Relaxed surfaces of Fe5Co4 (I4/mmm)

Miller indices refer to the conventional cell with roughly a = 8.5 Å, c = 2.8 Å. A slab's termination, or an adsorbate's site, needn't be the most stable one. Unless it was free, the lattice is the bulk crystal's, which may come from another functional.

A (110) slab (8 Co and 10 Fe atoms, net moment 41.5 μB), relaxed in RPBE:
18
Lattice="2.8622 0 0 1.4311 6.1026 0 0 0 24.2916" pbc="T T F"
Fe 2.862 2.009 7.069
Fe 1.431 4.094 7.069
Co 1.431 0 7.168
Fe 0 0 9.097
Co 1.431 2.032 9.08
Co 2.862 4.071 9.08
Co 1.431 0 11.123
Fe 2.862 2.026 11.118
Fe 1.431 4.077 11.118
Co 0 0 13.169
Fe 1.431 2.026 13.174
Fe 2.862 4.077 13.174
Fe 1.431 0 15.195
Co 2.862 2.032 15.212
Co 1.431 4.071 15.212
Co 0 0 17.124
Fe 1.431 2.009 17.222
Fe 2.862 4.094 17.222

A (110) slab with O added as an adsorbate (24 Co, 30 Fe and 1 O atoms, net moment 125.7 μB), relaxed in RPBE with the first 27 atoms held:
55
Lattice="4.2934 6.1026 0 -4.2934 6.1026 0 0 0 24.2916" pbc="T T F"
Fe 0 2.009 5.819
Fe -1.431 4.094 5.819
Fe 1.431 4.094 5.819
Fe -1.431 8.111 5.819
Fe 1.431 8.111 5.819
Fe 0 10.197 5.819
Co -2.862 6.103 5.918
Co 0 6.103 5.918
Co 2.862 6.103 5.918
Fe 0 0 7.847
Co -2.862 4.071 7.83
Co 0 4.071 7.83
Co 2.862 4.071 7.83
Fe -1.431 6.103 7.847
Fe 1.431 6.103 7.847
Co -2.862 8.135 7.83
Co 0 8.135 7.83
Co 2.862 8.135 7.83
Fe 0 2.026 9.868
Fe -1.431 4.077 9.868
Fe 1.431 4.077 9.868
Co -2.862 6.103 9.873
Co 0 6.103 9.873
Co 2.862 6.103 9.873
Fe -1.431 8.128 9.868
Fe 1.431 8.128 9.868
Fe 0 10.18 9.868
Fe -2.867 4.078 11.927
Fe 0.005 4.078 11.927
Fe 2.862 4.076 11.929
Co -1.431 6.099 11.914
Co 1.435 6.103 11.912
Co 4.289 6.103 11.912
Fe -2.864 8.124 11.927
Fe 0.001 8.124 11.927
Fe 2.862 8.13 11.934
Co -1.431 4.071 13.949
Fe -2.869 6.107 13.935
Fe 0.007 6.107 13.935
Fe 2.862 6.093 13.947
Co 0.007 2.03 13.967
Co 1.444 4.062 13.972
Co -1.431 8.13 13.956
Co 1.424 8.133 13.967
Co -0.012 10.165 13.972
Co 0 0.007 15.86
Fe -2.842 4.1 15.939
Fe -0.021 4.1 15.939
Co -1.431 6.065 15.858
Co 1.432 6.109 15.86
Fe 2.862 8.099 15.957
Fe 1.395 2.024 16.051
Fe 2.862 4.148 16.074
Fe 0.036 8.127 16.051
O -1.431 8.649 17.147

A (110) slab (24 Co and 30 Fe atoms, net moment 126.2 μB), relaxed in RPBE with the first 27 atoms held:
54
Lattice="4.2934 6.1026 0 -4.2934 6.1026 0 0 0 24.2916" pbc="T T F"
Fe 0 2.009 5.819
Fe -1.431 4.094 5.819
Fe 1.431 4.094 5.819
Fe -1.431 8.111 5.819
Fe 1.431 8.111 5.819
Fe 0 10.197 5.819
Co -2.862 6.103 5.918
Co 0 6.103 5.918
Co 2.862 6.103 5.918
Fe 0 0 7.847
Co -2.862 4.071 7.83
Co 0 4.071 7.83
Co 2.862 4.071 7.83
Fe -1.431 6.103 7.847
Fe 1.431 6.103 7.847
Co -2.862 8.135 7.83
Co 0 8.135 7.83
Co 2.862 8.135 7.83
Fe 0 2.026 9.868
Fe -1.431 4.077 9.868
Fe 1.431 4.077 9.868
Co -2.862 6.103 9.873
Co 0 6.103 9.873
Co 2.862 6.103 9.873
Fe -1.431 8.128 9.868
Fe 1.431 8.128 9.868
Fe 0 10.18 9.868
Co 0 0.005 11.916
Fe -2.862 4.083 11.93
Fe 0 4.083 11.93
Fe 2.862 4.083 11.93
Co -1.431 6.107 11.916
Co 1.431 6.107 11.916
Fe -2.862 8.131 11.93
Fe 0 8.131 11.93
Fe 2.862 8.131 11.93
Fe -2.863 6.111 13.948
Fe 0 6.11 13.948
Fe 2.863 6.111 13.948
Co 0 2.044 13.968
Co -1.431 4.077 13.968
Co 1.431 4.077 13.968
Co -1.431 8.145 13.968
Co 1.431 8.145 13.968
Co 0 10.179 13.968
Co 0 0.012 15.88
Co -1.43 6.112 15.882
Co 1.43 6.112 15.882
Fe -2.862 4.106 15.977
Fe 0 4.104 15.978
Fe 2.862 4.106 15.977
Fe -2.861 8.119 15.977
Fe 0 8.119 15.978
Fe 2.861 8.119 15.977
